Relaxed structures: amorphous SiO2/HfO2 with an oxide layer of 75% La and 25% Ce

Each slab has the added oxide between SiO2 below and HfO2 above. Learned potentials melted, quenched and relaxed it. DFT then relaxed only its middle, for up to 12 steps.

A slab (Ce2Hf24La6O109Si24), relaxed in r2SCAN:
165
Lattice="10.5 0 0 0 10.5 0 0 0 30" pbc="T T F"
O 2.17 0.05 5.511
O 4.675 0.869 5.536
O 9.89 1.242 5.47
O 7.197 1.579 5.713
O 4.207 8.718 5.872
O 5.341 3.475 5.991
Si 3.661 10.243 6.141
Si 0.76 0.581 6.163
O 4.379 6.017 6.25
Si 5.706 1.906 6.256
O 2.787 3.875 6.352
Si 8.631 1.666 6.463
Si 4.265 4.461 6.705
Si 4.683 7.5 6.863
O 0.191 9.733 6.87
O 0.354 4.46 7.021
O 1.183 1.843 7.089
O 8.65 3.185 7.052
O 6.298 7.531 7.124
Si 1.56 3.396 7.3
O 8.454 5.859 7.427
O 8.646 0.603 7.706
Si 9.352 4.511 7.656
O 3.704 10.429 7.766
O 5.608 1.663 7.873
Si 7.62 7.162 8.011
O 8.622 8.437 8.008
Si 9.533 9.768 8.012
O 3.813 7.754 8.219
O 4.452 4.374 8.329
Si 4.726 0.668 8.796
O 2.054 3.38 8.845
O 2.603 5.771 9.21
O 9.582 4.357 9.252
Si 3.237 4.31 9.403
O 10.18 10.121 9.441
O 7.283 6.765 9.552
Si 3.454 7.051 9.63
O 5.743 10.25 9.638
O 3.856 1.457 9.904
O 4.827 6.651 10.339
O 0.563 5.838 10.72
O 1.955 10.36 10.746
Si 10.04 4.602 10.752
Si 6.313 6.99 10.833
O 2.52 7.685 10.796
O 3.664 4.029 10.925
Si 0.362 10.041 10.887
Si 3.19 0.759 11.205
Si 5.888 10.012 11.243
O 0.148 8.431 11.256
O 6.439 8.528 11.3
O 10.48 3.168 11.468
Si 1.129 7.142 11.462
O 4.38 10.319 11.879
O 6.982 0.392 12.012
O 8.94 4.869 11.961
O 10.304 0.264 12.186
O 2.728 1.923 12.232
O 6.601 6.193 12.194
Si 3.317 3.485 12.409
Si 9.401 3.465 12.71
O 8.137 2.502 12.954
O 1.059 6.926 13.053
O 2.214 4.309 13.203
O 4.658 3.298 13.301
Si 7.492 1.083 13.389
Si 6.56 6.984 13.639
La 10.17 8.97 13.718
O 5.268 7.931 13.758
O 8.014 7.751 13.921
O 10.148 3.612 14.134
O 8.504 0.238 14.328
O 6.164 1.352 14.275
Hf 1.108 5.444 14.626
La 1.423 1.873 14.689
Si 4.968 2.405 14.662
La 3.893 9.405 14.773
O 6.613 5.99 14.933
O 1.544 9.96 14.867
O 3.711 1.42 14.979
O 9.8 5.832 15.536
O 2.232 6.842 15.493
O 5.333 3.369 15.881
O 1.994 4.152 15.883
Hf 8.187 7.058 15.907
O 9.686 8.594 16.124
La 8.627 3.741 16.36
La 3.987 5.377 16.39
O 10.467 1.788 16.546
O 7.002 8.662 16.59
Ce 8.572 10.388 16.649
O 7.487 1.672 16.822
O 4.066 8.707 16.895
O 7.588 5.728 17.282
La 1.509 8.356 17.352
O 2.467 6.312 18.198
Hf 5.778 8.724 18.198
O 9.945 0.081 18.448
O 9.994 3.699 18.43
O 4.951 6.804 18.405
O 4.827 0.07 18.485
Hf 0.638 1.793 18.462
Ce 6.071 1.867 18.512
O 4.818 3.964 18.504
O 10.316 6.819 18.532
O 7.374 3.628 18.558
O 2.153 0.585 18.73
O 7.337 10.188 18.741
O 2.01 3.303 18.971
Hf 0.975 5.162 18.987
Hf 6.422 5.466 18.958
O 7.267 7.501 19.233
O 2.403 8.622 19.692
Hf 3.538 6.99 19.973
Hf 3.512 10.351 19.986
Hf 8.789 0.112 20.08
Hf 8.727 3.519 20.1
Hf 3.62 3.722 20.098
Hf 8.992 7.002 20.05
O 7.569 1.808 20.265
O 4.475 1.835 20.434
O 10.16 1.806 20.413
O 7.741 5.282 20.431
O 4.855 8.739 20.417
O 2.351 5.36 20.493
O 10.19 5.207 20.581
O 4.936 5.351 20.592
O 9.7 8.822 20.578
O 3.661 0.047 22.2
O 8.911 0.045 22.193
O 3.67 3.541 22.198
O 8.921 3.534 22.195
O 3.663 7.05 22.203
O 8.915 7.044 22.195
O 0.939 0.045 22.393
O 6.189 0.043 22.395
O 0.948 3.542 22.387
O 6.198 3.542 22.387
O 0.941 7.044 22.394
O 6.19 7.045 22.396
Hf 5.076 1.794 22.682
Hf 10.326 1.794 22.679
Hf 5.081 5.291 22.683
Hf 10.332 5.29 22.678
Hf 5.074 8.796 22.688
Hf 10.326 8.795 22.68
Hf 2.41 0.045 23.784
Hf 7.662 0.043 23.78
Hf 2.414 3.542 23.781
Hf 7.665 3.539 23.778
Hf 2.412 7.044 23.784
Hf 7.664 7.042 23.78
O 8.959 5.288 24.146
O 1.262 1.797 24.209
O 3.705 1.794 24.156
O 6.514 1.795 24.208
O 8.955 1.789 24.153
O 1.268 5.291 24.207
O 3.708 5.293 24.152
O 6.52 5.29 24.208
O 1.262 8.794 24.207
O 3.703 8.799 24.16
O 6.515 8.793 24.21
O 8.955 8.794 24.15

A slab (Ce2Hf24La6O109Si24), relaxed in r2SCAN:
165
Lattice="10.5 0 0 0 10.5 0 0 0 30" pbc="T T F"
O 2.688 8.373 5.439
O 8.114 7.74 5.537
O 5.634 8.903 5.479
O 8.917 5.226 5.771
O 0.233 7.231 5.761
O 9.83 2.774 5.984
O 2.514 5.866 6.109
Si 4.132 8.754 6.141
O 7.098 3.295 6.188
Si 9.237 6.753 6.199
O 1.936 1.716 6.26
Si 1.753 7.309 6.287
Si 7.04 8.724 6.283
O 4.581 2.198 6.449
O 4.945 4.82 6.43
Si 8.638 3.799 6.485
O 7.721 10.191 6.502
O 3.812 10.216 6.749
Si 0.407 1.832 6.811
O 10.269 0.332 6.856
Si 5.612 3.394 6.853
Si 3.354 1.25 6.96
Si 3.883 5.871 7.004
O 4.424 7.41 7.029
Si 8.854 0.055 7.615
O 9.16 6.843 7.822
O 6.888 8.104 7.805
O 1.863 7.658 7.906
O 8.757 3.938 8.112
O 0.353 2.418 8.349
O 3.043 1.366 8.529
O 8.46 1.379 8.465
O 5.71 3.415 8.457
O 3.432 5.638 8.559
Si 8.254 7.881 8.677
O 9.001 9.326 8.659
Si 9.342 2.672 8.943
Si 2.546 6.866 9.184
O 3.735 7.814 9.801
Si 3.39 1.34 10.081
Si 5.57 3.488 10.075
O 7.961 7.459 10.173
O 4.118 10.408 10.308
O 1.469 6.594 10.373
O 4.273 2.602 10.487
O 9.402 2.843 10.548
O 5.546 4.956 10.662
O 6.841 2.688 10.755
Si 3.718 8.976 10.895
O 2.116 1.313 11.093
O 2.184 8.873 11.52
Si 8.14 3.07 11.608
La 6.801 6.418 11.798
Si 1.675 7.341 11.819
O 4.825 8.72 12.071
O 8.326 4.529 12.258
O 2.921 6.607 12.513
Si 2.088 0.973 12.684
O 0.38 7.337 12.761
O 8.472 2.083 12.896
O 0.624 0.516 13.128
La 8.89 10.098 13.066
O 3.42 0.147 13.183
O 6.277 0.115 13.211
O 8.364 7.622 13.293
Si 4.883 9.846 13.286
O 2.324 2.417 13.486
O 5.119 2.774 13.479
La 10.434 3.501 13.617
O 5.273 6.536 13.812
Si 3.69 6.165 13.866
O 3.249 4.623 14.008
Si 9.752 7.168 13.984
Si 3.714 3.098 14.107
O 9.925 5.676 14.625
O 4.716 9.182 14.752
La 6.68 1.86 14.871
O 8.295 0.231 15.105
O 10.055 8.36 15.063
O 3.063 6.882 15.159
O 3.872 2.649 15.688
O 10.369 3.059 15.738
Hf 5.605 7.583 15.699
La 2.213 9.095 15.858
O 5.207 5.552 16.283
O 7.323 8.304 16.292
O 0.308 10.485 16.252
Hf 8.976 9.468 16.557
O 2.271 4.381 17.032
Ce 10.212 5.182 17.019
O 1.256 6.95 16.981
Si 3.135 2.991 17.125
O 4.266 7.991 17.08
O 6.903 2.646 17.167
Hf 0.179 1.653 17.32
Hf 3.379 6.191 17.289
O 2.21 1.737 17.488
Hf 6.272 4.518 17.721
O 8.001 5.552 17.685
O 8.946 0.697 17.945
O 1.993 9.333 18.074
O 4.279 3.249 18.242
O 9.909 3.382 18.254
O 9.548 8.588 18.37
O 5.045 5.847 18.74
Hf 0.94 7.765 18.898
O 4.303 10.448 19.012
O 10.397 5.963 19.084
O 2.662 6.731 19.14
Hf 7.39 1.808 19.153
O 0.618 1.08 19.391
O 7.292 10.279 19.448
O 6.498 3.721 19.582
Hf 2.41 10.464 19.715
Ce 8.108 6.795 19.806
Hf 9.51 10.22 19.968
O 6.058 7.892 20.211
Hf 4.616 3.128 20.325
La 0.151 3.641 20.346
Hf 4.306 6.831 20.33
O 0.828 9.181 20.335
Hf 5.516 9.941 20.399
O 5.876 1.522 20.52
O 8.808 1.671 20.618
O 3.136 1.731 20.746
O 8.624 5.063 20.818
O 3.537 8.743 20.799
O 3.628 4.915 20.854
O 8.681 8.546 20.857
O 4.671 3.321 22.449
O 4.677 6.813 22.449
O 9.926 6.815 22.448
O 9.922 3.313 22.451
O 4.676 10.311 22.451
O 9.925 10.312 22.45
O 2.146 3.314 22.646
O 7.396 3.314 22.645
O 2.152 6.816 22.64
O 7.401 6.815 22.648
O 2.149 10.315 22.646
O 7.399 10.313 22.642
Hf 3.262 1.565 22.935
Hf 8.513 1.564 22.935
Hf 3.265 5.065 22.933
Hf 8.513 5.064 22.934
Hf 3.268 8.565 22.934
Hf 8.518 8.564 22.936
Hf 0.676 3.313 24.035
Hf 5.926 3.314 24.032
Hf 0.683 6.814 24.03
Hf 5.93 6.814 24.034
Hf 0.68 10.312 24.034
Hf 5.933 10.312 24.033
O 4.636 1.57 24.403
O 9.885 1.565 24.407
O 4.633 5.067 24.409
O 9.886 5.067 24.405
O 4.641 8.563 24.409
O 9.892 8.566 24.408
O 1.826 1.563 24.462
O 7.076 1.562 24.458
O 1.827 5.065 24.456
O 7.075 5.063 24.459
O 1.833 8.563 24.457
O 7.082 8.566 24.46

A slab (Ce2Hf24La6O109Si24), relaxed in r2SCAN:
165
Lattice="10.5 0 0 0 10.5 0 0 0 30" pbc="T T F"
O 8.064 9.692 5.386
O 6.904 7.275 5.627
O 8.141 2.042 5.827
O 1.685 6.778 5.897
O 9.667 7.594 5.902
O 1.143 9.414 5.891
O 4.306 6.373 6.024
Si 8.178 8.204 6.091
O 1.596 1.596 6.205
O 2.412 4.269 6.265
Si 8.206 0.493 6.381
Si 0.683 7.931 6.425
O 10.346 3.455 6.58
Si 2.838 5.842 6.551
Si 5.647 7.048 6.679
Si 0.858 0.258 6.773
Si 1.409 3.101 6.838
O 9.749 0.4 6.895
Si 8.802 3.103 6.904
O 8.108 4.556 7.079
O 5.395 8.51 7.409
O 6.993 0.261 7.476
O 7.948 8.412 7.712
O 6.148 6.028 7.828
O 2.857 6.079 8.145
O 0.767 7.976 8.055
Si 6.639 9.309 8.144
O 8.52 2.298 8.3
O 1.36 10.481 8.296
O 1.627 2.932 8.425
Si 7.375 5.182 8.396
Si 0.899 9.18 9.146
O 6.852 3.969 9.33
O 8.226 6.019 9.498
Si 2.974 5.513 9.63
Si 7.848 2.742 9.729
O 6.306 9.507 9.717
O 3.582 3.999 9.801
O 2.366 8.835 9.797
Si 2.055 3.382 9.885
O 1.437 4.955 10.055
O 10.37 9.4 10.336
O 7.053 1.484 10.383
O 3.559 6.614 10.614
O 9.017 3.305 10.691
Si 6.303 0.177 10.953
O 1.586 2.469 11.081
Si 2.78 7.969 11.067
Ce 9.895 5.118 11.403
O 9.398 7.328 11.436
O 4.794 0.6 11.454
La 7.026 7.373 11.478
Si 10.462 8.48 11.707
O 1.386 7.637 11.815
O 3.823 8.758 11.971
O 6.956 9.831 12.138
O 2.314 0.443 12.476
Si 3.82 10.307 12.519
Si 1.504 1.85 12.605
O 5.699 6.189 12.765
O 8.413 5.503 12.852
O 10.434 1.774 13.011
O 10.252 9.351 12.994
O 0.824 4.807 13.084
O 3.475 5.066 13.459
O 2.276 2.758 13.696
O 7.853 7.893 13.813
O 7.912 2.492 13.942
Si 2.103 4.379 13.984
Si 4.952 5.513 13.992
O 4.317 10.096 14.02
Si 8.515 6.456 14.182
Si 9.428 1.912 14.312
O 5.737 4.145 14.585
La 6.742 9.983 14.637
O 10.031 6.866 14.73
O 9.16 0.412 14.9
Hf 9.914 8.919 14.903
Si 6.738 2.939 15.012
O 4.804 6.483 15.303
O 5.888 1.632 15.424
O 7.959 5.585 15.376
O 10.128 2.778 15.473
O 2.029 4.732 15.597
O 1.155 9.326 15.608
La 3.429 8.574 15.789
O 8.371 8.842 16.329
O 7.518 3.338 16.416
O 5.297 9.693 16.401
O 3.128 2.185 16.49
La 10.078 5.018 16.605
La 1.071 1.032 16.779
La 6.33 5.525 17.052
Hf 4.663 0.992 17.154
Hf 2.963 4.018 17.359
O 2.992 10.172 17.464
O 1.137 3.25 17.772
O 4.908 3.286 17.81
O 8.434 6.22 17.892
O 9.447 0.939 18.049
Hf 8.026 2.317 18.035
O 6.602 0.967 18.14
Hf 8.262 8.164 18.148
O 4.199 5.721 18.312
O 1.31 5.641 18.534
O 6.227 7.604 18.466
O 10.26 8.09 18.469
O 9.425 3.734 18.855
O 1.203 0.695 19.219
O 4.438 0.678 19.212
O 6.986 3.91 19.278
O 2.937 3.581 19.57
O 2.782 7.909 19.61
Hf 0.963 3.879 19.691
Hf 4.743 7.184 19.667
O 8.083 9.642 19.706
Hf 4.942 3.769 19.789
Hf 0.847 7.207 19.793
Hf 9.797 0.345 19.964
Ce 2.783 10.155 19.963
Hf 6.348 0.306 20.085
O 8.079 1.712 20.234
Hf 8.472 3.635 20.617
O 5.205 9.117 20.628
O 10.408 2.335 20.736
O 10.473 5.475 20.703
O 5.265 5.57 20.71
O 0.358 9.165 20.703
O 5.527 2.137 20.776
O 1.574 0.332 22.321
O 6.824 0.338 22.328
O 1.574 3.839 22.322
O 6.83 3.835 22.33
O 1.579 7.334 22.322
O 6.83 7.329 22.326
O 4.298 0.337 22.523
O 9.544 0.335 22.513
O 4.3 3.835 22.515
O 9.55 3.839 22.526
O 4.302 7.335 22.523
O 9.551 7.338 22.518
Hf 0.16 2.085 22.802
Hf 5.415 2.087 22.813
Hf 0.165 5.589 22.807
Hf 5.417 5.584 22.809
Hf 0.164 9.088 22.803
Hf 5.413 9.086 22.81
Hf 2.824 0.335 23.908
Hf 8.078 0.334 23.91
Hf 2.827 3.834 23.906
Hf 8.078 3.836 23.916
Hf 2.826 7.334 23.909
Hf 8.08 7.335 23.911
O 1.528 2.085 24.274
O 3.969 2.089 24.334
O 6.781 2.089 24.289
O 9.223 2.081 24.33
O 1.529 5.59 24.284
O 3.971 5.581 24.329
O 6.781 5.585 24.288
O 9.225 5.59 24.334
O 1.531 9.087 24.278
O 3.972 9.084 24.334
O 6.783 9.085 24.28
O 9.225 9.088 24.331

A slab (Ce2Hf24La6O109Si24), relaxed in r2SCAN:
165
Lattice="10.5 0 0 0 10.5 0 0 0 30" pbc="T T F"
O 3.106 8.949 5.461
O 0.48 10.253 5.49
O 5.95 8.423 5.612
O 4.925 0.256 5.942
O 8.492 9.428 6.049
Si 4.584 9.181 6.139
O 8.967 1.576 6.19
Si 1.683 9.349 6.184
O 7.892 6.78 6.287
Si 9.61 0.079 6.369
Si 7.364 8.308 6.456
O 0.907 7.991 6.578
O 6.48 2.259 6.705
O 8.209 4.13 6.881
O 10.202 5.732 7
Si 5.309 1.259 7.146
Si 8.014 2.541 7.113
Si 8.597 5.654 7.231
O 3.987 2.076 7.514
O 2.145 10.183 7.496
Si 0.682 6.831 7.656
O 4.511 8.769 7.733
O 10.131 0.107 7.926
O 2.105 6.207 8.028
O 7.072 8.589 8.04
O 5.833 0.377 8.409
Si 1.116 0.447 8.489
O 1.533 2.036 8.474
O 8.243 2.182 8.684
Si 3.064 2.583 8.712
Si 5.747 9.278 8.678
O 3.358 4.165 8.78
O 8.265 6.064 8.781
O 0.012 7.313 9.06
Si 2.675 5.5 9.347
O 9.834 3.93 9.77
Si 9.153 6.881 9.853
O 1.53 10.346 9.944
O 3.797 6.445 10.017
Si 8.846 2.665 10.115
O 3.361 1.814 10.16
O 5.71 8.991 10.231
O 1.571 5.13 10.464
O 8.261 8.035 10.557
O 9.79 1.643 10.938
Si 2.457 0.629 11.017
Si 0.103 4.721 10.958
O 7.689 3.159 11.177
O 9.699 6.071 11.178
Si 6.744 8.203 11.2
O 6.064 6.749 11.434
Si 4.531 6.172 11.457
O 4.503 4.623 11.765
O 1.467 1.454 12.01
O 3.514 0.071 12.075
O 0.179 3.798 12.281
Si 10.467 2.107 12.484
La 4.339 2.515 12.45
O 6.979 9.017 12.539
O 3.751 7.109 12.565
O 1.348 8.574 12.707
Si 7.671 2.92 12.816
O 8.943 2.015 13.225
O 6.346 2.153 13.276
Si 2.319 7.437 13.329
La 9.445 8.234 13.278
O 7.83 4.351 13.636
O 1.367 6.177 13.679
O 0.636 2.11 14.075
O 10.044 10.136 14.091
La 5.405 8.88 14.32
La 1.865 10.455 14.291
O 3.322 3.353 14.372
O 2.935 8.237 14.667
Ce 1.115 4.145 14.861
O 5.582 4.832 14.853
O 7.334 7.847 14.96
Si 7.154 4.455 15.135
O 4.462 0.326 15.191
Si 4.102 4.396 15.386
O 9.818 7.285 15.396
O 3.07 5.58 15.578
La 9.38 1.037 15.884
O 7.319 3.012 15.856
Si 8.333 7.168 16.048
O 7.864 5.567 16.085
O 7.221 0.07 16.511
Ce 5.663 1.585 16.491
O 0.436 2.703 16.526
La 1.598 7.229 16.487
O 0.799 9.874 16.544
O 0.564 5.178 16.595
O 4.285 3.556 16.751
O 8.299 7.934 17.469
Hf 0.239 3.851 18.166
O 8.928 2.762 18.279
O 2.684 5.903 18.343
O 9.298 0.075 18.43
O 5.561 0.388 18.447
O 5.957 2.921 18.438
O 5.618 8.382 18.438
O 2.431 8.485 18.405
Hf 7.393 9.494 18.466
Hf 0.758 9.827 18.547
O 2.453 0.528 18.61
O 2.203 3.373 18.601
O 9.249 5.308 18.633
O 5.834 5.496 18.582
Hf 4.019 4.334 18.744
Hf 7.504 4.212 18.937
Hf 4.026 9.556 19.045
O 0.265 8.011 19.376
Hf 9.191 1.552 19.981
O 0.317 2.791 20.026
Hf 9.317 6.759 20.022
Hf 2.285 6.906 19.984
Hf 5.813 6.958 19.994
O 7.651 8.049 19.98
Hf 5.786 1.691 20.084
Hf 2.207 1.906 20.056
O 4.068 2.863 20.189
O 7.441 0.261 20.315
O 0.539 0.317 20.434
O 7.542 2.844 20.428
O 4.024 8.088 20.395
O 4.004 5.569 20.483
O 7.504 5.561 20.521
O 0.617 5.726 20.525
O 4.109 0.345 20.577
O 2.283 1.484 22.146
O 5.784 1.484 22.15
O 9.284 1.485 22.149
O 2.285 6.736 22.155
O 5.784 6.731 22.152
O 9.288 6.736 22.152
O 2.288 4.208 22.345
O 5.786 4.205 22.346
O 9.287 4.208 22.349
O 2.287 9.456 22.348
O 5.787 9.455 22.344
O 9.286 9.456 22.346
Hf 0.535 0.071 22.631
Hf 4.038 0.069 22.63
Hf 7.538 0.071 22.633
Hf 0.537 5.323 22.637
Hf 4.037 5.322 22.635
Hf 7.537 5.32 22.634
Hf 2.287 2.733 23.732
Hf 5.786 2.733 23.736
Hf 9.287 2.733 23.735
Hf 2.285 7.986 23.74
Hf 5.786 7.984 23.736
Hf 9.286 7.985 23.737
O 0.536 1.438 24.102
O 4.036 1.437 24.1
O 7.537 1.437 24.107
O 0.535 6.69 24.111
O 4.038 6.688 24.108
O 7.537 6.688 24.106
O 0.539 3.878 24.159
O 4.036 3.879 24.16
O 7.535 3.879 24.161
O 0.536 9.132 24.159
O 4.037 9.13 24.16
O 7.535 9.13 24.16

A slab (Ce2Hf24La6O109Si24), relaxed in r2SCAN:
165
Lattice="10.5 0 0 0 10.5 0 0 0 30" pbc="T T F"
O 5.563 3.87 5.462
O 8.309 4.967 5.476
O 2.836 3.386 5.696
O 0.028 6.51 5.736
O 0.514 9.245 5.851
O 0.252 3.848 5.959
O 1.137 1.319 6.154
Si 7.028 4.199 6.164
Si 9.777 5.136 6.198
Si 4.324 3.213 6.338
O 6.629 0.207 6.356
O 9.182 0.542 6.375
O 7.637 2.713 6.372
Si 1.472 2.885 6.433
O 4.456 1.588 6.467
O 4.326 9.26 6.515
Si 0.607 7.782 6.566
Si 0.201 0.11 6.687
Si 5.103 0.162 6.908
Si 7.81 1.194 6.872
O 2.194 7.564 6.884
O 6.644 5.121 7.459
Si 3.623 8.075 7.455
O 4.559 6.758 7.668
O 4.365 4.037 7.761
O 9.522 5.233 7.785
O 10.154 7.907 7.889
O 1.792 2.909 8.024
Si 5.218 5.362 8.227
O 0.399 10.289 8.308
O 5.194 0.178 8.516
O 7.838 1.337 8.474
O 3.38 8.829 8.88
Si 10.381 8.952 9.121
Si 9.861 5.221 9.364
Si 0.98 2.586 9.467
Si 4.628 9.661 9.629
O 10.031 1.788 9.704
O 8.845 9.008 9.685
O 0.443 4.081 9.793
O 5.106 5.521 9.813
Si 8.447 1.611 9.938
O 8.352 5.088 9.968
O 10.476 6.516 10.057
O 6.092 9.02 10.104
O 2.591 6.581 10.314
O 0.976 8.738 10.274
O 1.983 1.777 10.457
Si 7.606 9.281 10.683
O 3.928 10.414 10.848
Si 4.01 6.066 10.914
Si 1.197 7.219 10.873
O 7.868 0.415 10.951
O 7.869 2.783 10.953
Si 8.076 4.375 11.383
Si 2.907 0.955 11.56
O 4.714 7.255 11.746
O 3.71 4.814 11.861
O 7.727 8.583 12.128
O 9.483 4.557 12.179
O 3.805 2.012 12.349
O 6.863 4.881 12.277
O 0.975 7.187 12.441
O 2.081 0.084 12.687
Ce 6.362 6.975 13.055
O 1.126 3.208 13.194
La 7.297 1.39 13.28
Hf 3.076 3.685 13.25
Si 10.185 3.902 13.487
O 9.167 2.691 13.95
La 10.024 7.402 14.139
Si 2.211 10.267 14.288
O 7.735 6.729 14.487
O 4.598 3.207 14.641
O 10.356 5.058 14.594
O 2.704 5.17 14.551
O 3.128 8.944 14.586
O 5.541 0.808 14.721
O 4.949 6.96 14.924
O 8.22 0.308 14.992
O 2.883 1.129 14.995
O 0.756 10.07 14.959
Si 4.363 1.744 15.34
Si 4.012 8.07 15.646
La 10.123 1.512 15.782
La 5.785 4.898 16.134
Ce 1.642 5.212 16.24
O 0.497 7.107 16.177
O 4.932 9.076 16.54
La 6.706 0.339 16.708
O 7.378 2.796 16.716
O 0.733 3.26 16.769
O 3.854 4.432 16.924
O 3.188 7.383 16.922
O 4.633 1.835 16.954
La 0.481 8.379 18.038
O 9.499 1.773 18.342
O 8.907 9.68 18.331
O 6.014 6.96 18.408
Hf 3.86 3.178 18.501
O 5.912 4.143 18.547
O 9.041 7.027 18.511
Hf 4.22 8.411 18.48
O 2.538 9.579 18.519
O 2.252 1.888 18.56
Hf 7.802 3.155 18.606
O 9.411 4.384 18.598
O 2.143 4.482 18.643
O 5.949 9.589 18.694
Hf 0.573 3.055 18.889
Hf 7.552 8.176 19.087
O 7.337 1.491 19.636
O 0.732 6.801 19.821
O 3.912 6.847 19.802
O 4.284 1.604 19.906
Hf 2.326 0.419 20.012
Hf 9.368 0.378 19.983
Hf 5.831 5.594 20.027
Hf 9.366 5.751 20.079
Hf 5.758 0.373 20.226
Hf 2.316 5.692 20.201
O 0.538 1.595 20.346
O 0.495 9.625 20.386
O 4.088 4.332 20.48
O 7.589 4.313 20.492
O 7.517 6.822 20.546
O 0.533 4.344 20.622
O 4.091 9.564 20.553
O 7.657 9.591 20.628
O 2.317 0.229 22.205
O 5.822 0.227 22.204
O 9.32 0.23 22.205
O 2.326 5.479 22.218
O 5.825 5.478 22.218
O 9.328 5.484 22.224
O 2.321 2.952 22.409
O 5.824 2.951 22.407
O 9.323 2.956 22.413
O 2.326 8.199 22.402
O 5.824 8.197 22.402
O 9.325 8.202 22.41
Hf 0.574 4.07 22.706
Hf 4.073 4.067 22.698
Hf 7.573 4.07 22.703
Hf 0.575 9.318 22.686
Hf 4.074 9.316 22.684
Hf 7.573 9.315 22.688
Hf 2.32 1.477 23.793
Hf 5.822 1.477 23.791
Hf 9.321 1.477 23.794
Hf 2.327 6.733 23.8
Hf 5.824 6.731 23.801
Hf 9.327 6.734 23.806
O 0.569 0.183 24.161
O 4.072 0.184 24.156
O 7.57 0.183 24.161
O 0.571 2.624 24.227
O 4.071 2.625 24.222
O 7.57 2.625 24.226
O 0.582 5.437 24.181
O 4.077 5.436 24.173
O 7.575 5.436 24.178
O 0.579 7.88 24.22
O 4.075 7.881 24.221
O 7.573 7.879 24.222

A slab (Ce2Hf24La6O109Si24), relaxed in r2SCAN:
165
Lattice="10.5 0 0 0 10.5 0 0 0 30" pbc="T T F"
O 8.124 0.929 5.458
O 7.974 6.078 5.602
O 0.269 1.223 5.73
O 9.106 3.44 5.659
O 7.489 8.835 5.675
O 5.513 0.102 5.771
Si 9.298 1.867 6.096
Si 7.098 10.354 6.12
O 2.879 0.58 6.27
O 4.642 2.486 6.363
Si 8.251 4.642 6.381
O 5.643 7.14 6.395
Si 7.268 7.373 6.356
O 1.047 9.253 6.535
O 6.774 4.021 6.58
O 4.247 4.987 6.617
Si 1.318 0.357 6.651
Si 4.408 0.924 6.655
O 2.831 7.26 6.714
Si 5.257 3.793 7.049
Si 4.265 6.544 7.037
Si 1.547 7.996 7.441
O 7.22 0.104 7.732
O 9.171 1.807 7.716
O 0.276 7.023 7.724
O 9.016 5.047 7.77
O 8.074 7.434 7.789
O 4.71 0.629 8.245
O 1.049 0.831 8.188
Si 9.333 6.546 8.344
O 5.75 8.758 8.548
O 5.366 3.629 8.662
O 4.401 6.579 8.659
O 2.059 8.61 8.848
Si 6.03 10.327 8.785
Si 10.263 1.562 8.869
O 2.837 3.448 9.222
O 0.187 3.028 9.405
Si 5.181 7.663 9.604
O 9.5 0.586 9.914
Si 4.275 3.689 9.925
O 9.32 6.358 9.929
O 7.685 2.453 10.048
O 6.71 0.084 10.232
Si 1.566 3.235 10.253
Ce 7.918 4.498 10.384
Si 2.524 8.504 10.379
O 4.133 8.47 10.527
Si 8.048 0.979 10.572
O 6.279 6.997 10.586
O 4.007 5.092 10.768
O 2.01 7.041 10.853
O 4.659 2.587 11.029
O 1.402 4.668 11.034
O 1.97 9.698 11.285
O 1.667 2.111 11.352
Si 2.654 5.646 11.49
O 9.095 4.065 11.881
O 6.434 4.882 12.026
O 8.416 0.885 12.141
Si 6.454 6.528 12.193
La 10.311 6.484 12.35
O 3.829 0.621 12.613
Si 4.625 2.032 12.571
O 8.001 6.756 12.642
Si 2.475 10.242 12.757
O 6.197 1.924 12.989
O 2.561 5.867 13.039
La 0.13 2.421 13.113
O 5.53 7.142 13.322
Si 7.468 1.006 13.509
O 1.21 0.379 13.583
O 3.963 3.05 13.643
O 2.653 8.951 13.712
O 10.151 8.098 13.944
O 10.362 4.835 13.971
O 7.011 10.1 14.002
La 7.553 4.208 14.206
O 8.426 1.979 14.411
La 3.595 7.094 14.826
La 7.662 8.153 14.914
Hf 0.802 9.261 14.947
O 0.794 2.867 15.302
Si 4.246 3.344 15.25
Si 0.39 4.433 15.472
O 5.851 3.343 15.568
O 3.975 4.922 15.614
O 7.372 5.812 15.803
O 9.86 10.143 15.984
O 3.361 2.393 16.186
O 9.438 4.241 16.244
O 1.281 5.517 16.23
O 1.851 8.192 16.27
O 5.215 7.39 16.602
O 9.639 7.403 16.869
O 7.357 9.124 16.912
La 9.614 1.982 17.116
Ce 5.553 5.266 17.25
Hf 8.677 5.661 17.499
Hf 1.171 6.906 17.826
Hf 9.376 9.183 17.812
Hf 2.99 2.363 18.158
O 7.549 4.005 18.195
O 4.274 0.84 18.328
O 0.051 0.357 18.37
O 1.006 3.146 18.387
O 7.173 6.569 18.363
Hf 6.133 8.217 18.375
O 4.17 3.932 18.535
O 10.214 5.706 18.753
O 0.542 8.479 18.901
O 8.219 1.462 19.069
O 4.824 6.654 19.081
O 2.194 5.915 19.231
O 7.934 8.865 19.2
O 2.323 1.274 19.884
Hf 0.719 4.39 19.916
Hf 7.434 3.144 19.997
Hf 0.909 10.225 20.112
Hf 4.202 0.359 20.238
Hf 4.041 5.207 20.186
O 5.698 9.37 20.199
Hf 7.577 0.008 20.276
O 6.072 1.487 20.495
O 9.356 3.735 20.606
O 5.841 4.218 20.65
O 2.506 3.936 20.746
O 2.657 9.368 20.666
O 9.498 9.896 20.775
O 0.689 0.077 22.33
O 4.189 0.084 22.326
O 7.689 0.085 22.328
O 0.693 5.327 22.334
O 4.19 5.336 22.331
O 7.689 5.337 22.334
O 0.691 2.801 22.524
O 4.19 2.809 22.527
O 7.693 2.811 22.522
O 0.69 8.051 22.515
O 4.191 8.058 22.529
O 7.689 8.058 22.527
Hf 2.44 3.923 22.816
Hf 5.941 3.927 22.812
Hf 9.444 3.925 22.815
Hf 2.439 9.171 22.808
Hf 5.939 9.175 22.814
Hf 9.441 9.174 22.809
Hf 0.689 1.334 23.915
Hf 4.189 1.337 23.912
Hf 7.69 1.34 23.911
Hf 0.69 6.589 23.913
Hf 4.189 6.587 23.918
Hf 7.689 6.59 23.918
O 2.438 0.042 24.28
O 5.937 0.046 24.283
O 9.439 0.044 24.282
O 2.438 2.483 24.344
O 5.942 2.487 24.337
O 9.44 2.486 24.341
O 2.443 5.294 24.288
O 5.938 5.296 24.286
O 9.44 5.296 24.287
O 2.435 7.736 24.339
O 5.94 7.738 24.346
O 9.444 7.738 24.338
